Relaxed structures from a DFT study of Ti3B4 (Immm)

They can include metastable forms and reference structures, such as a clean host or a free molecule. Learned potentials proposed many of the starting structures, and made any amorphous part.

A crystal (4 B and 3 Ti atoms), relaxed in rev-vdW-DF2:
7
Lattice="-3.0307 0 0 0 3.2509 0 1.5153 -1.6254 -6.8508" pbc="T T T"
B -1.515 1.625 -5.969
B 0 1.625 -5.044
Ti -1.515 0 -4.309
Ti 0 1.625 -2.542
B -1.515 0 -1.807
B 0 0 -0.882
Ti -1.515 1.625 0
